Relaxed crystal structures

LuZrS2 (R-3m), relaxed in r2SCAN:
{"group": "R-3m", "cell": {"a": 3.743, "c": 18.372}, "sites": [["Lu", "3a", 0, 0, 0], ["Zr", "3b", 0, 0, 0.5], ["S", "6c", 0, 0, 0.2497]]}

LuScS2 (R-3m), relaxed in r2SCAN:
{"group": "R-3m", "cell": {"a": 3.744, "c": 18.302}, "sites": [["Lu", "3a", 0, 0, 0], ["Sc", "3b", 0, 0, 0.5], ["S", "6c", 0, 0, 0.2478]]}

LuScS2 (P-3m1), relaxed in r2SCAN:
{"group": "P-3m1", "cell": {"a": 3.66, "c": 6.525}, "sites": [["Lu", "1a", 0, 0, 0], ["Sc", "1b", 0, 0, 0.5], ["S", "2d", "1/3", "2/3", 0.2566]]}

LuThS2 (R-3m), relaxed in r2SCAN:
{"group": "R-3m", "cell": {"a": 3.793, "c": 20.647}, "sites": [["Lu", "3a", 0, 0, 0], ["Th", "3b", 0, 0, 0.5], ["S", "6c", 0, 0, 0.2597]]}

LuScS2 (P4/mmm), relaxed in r2SCAN:
{"group": "P4/mmm", "cell": {"a": 3.745, "c": 5.295}, "sites": [["Lu", "1a", 0, 0, 0], ["Sc", "1d", 0.5, 0.5, 0.5], ["S", "1c", 0.5, 0.5, 0], ["S", "1b", 0, 0, 0.5]]}

LuScS2 (I41/amd), relaxed in r2SCAN:
{"group": "I4_1/amd", "origin": 1, "cell": {"a": 5.297, "c": 10.574}, "sites": [["Lu", "4a", 0, 0, 0], ["Sc", "4b", 0, 0, 0.5], ["S", "8e", 0, 0, 0.2525]]}

LuScS2 (P63/mmc), relaxed in r2SCAN:
{"group": "P6_3/mmc", "cell": {"a": 3.689, "c": 12.718}, "sites": [["Lu", "2a", 0, 0, 0], ["Sc", "2d", "1/3", "2/3", 0.75], ["S", "4f", "1/3", "2/3", 0.1246]]}

LuScS2 (Pmmn), relaxed in r2SCAN:
{"group": "Pmmn", "origin": 2, "cell": {"a": 3.74, "b": 5.297, "c": 7.484}, "sites": [["Lu", "2a", 0.25, 0.25, 0.1278], ["Sc", "2a", 0.25, 0.25, 0.6231], ["S", "2b", 0.25, 0.75, 0.1293], ["S", "2b", 0.25, 0.75, 0.6199]]}
